Relaxed point defects in Y3NiPd (C2/m)

Each is one defect in a periodic cell, named by the atoms that it adds and removes. Nearby atoms may have rearranged, and its site needn't be the most stable one. Unless it was free, the lattice is the bulk crystal's, which may come from another functional.

One interstitial H atom (HNi8Pd8Y24, net moment 2.6 μB), relaxed in r2SCAN with the lattice free:
41
Lattice="-6.7896 5.6031 -0.0635 -2.5343 3.7337 9.332 -0.0039 14.9368 -0.0016" pbc="T T T"
Y -1.731 3.742 0.025
Y -1.734 7.47 0.02
Y -1.733 11.184 0.041
Y -1.737 14.951 0.034
Ni -6.694 7.481 1.248
Ni -6.711 11.206 1.263
Ni -6.708 14.923 1.269
Ni -6.698 18.672 1.292
Pd -4.002 7.469 2.043
Pd -3.998 14.94 2.045
Pd -3.997 3.735 2.053
Pd -4.003 11.201 2.053
Y -2.05 5.606 3.065
Y -2.065 9.328 3.073
Y -2.057 13.069 3.067
Y -2.055 16.811 3.075
Y -5.788 16.797 3.334
Y -5.759 5.6 3.374
Y -5.768 9.336 3.367
Y -5.756 13.079 3.376
H -2.515 16.807 5.19
Y -3.548 7.472 5.899
Y -3.545 11.2 5.894
Y -3.52 14.969 5.895
Y -3.528 18.641 5.897
Y -7.321 7.467 6.174
Y -7.247 11.21 6.19
Y -7.249 14.946 6.188
Y -7.239 18.66 6.188
Pd -5.324 9.32 7.204
Pd -5.31 13.08 7.2
Pd -5.321 20.552 7.197
Pd -5.319 16.798 7.26
Ni -2.611 5.602 7.99
Ni -2.613 9.341 7.996
Ni -2.607 13.069 7.981
Ni -2.631 16.801 8.136
Y -7.589 9.337 9.229
Y -7.597 13.077 9.224
Y -7.598 16.802 9.237
Y -7.589 20.532 9.223
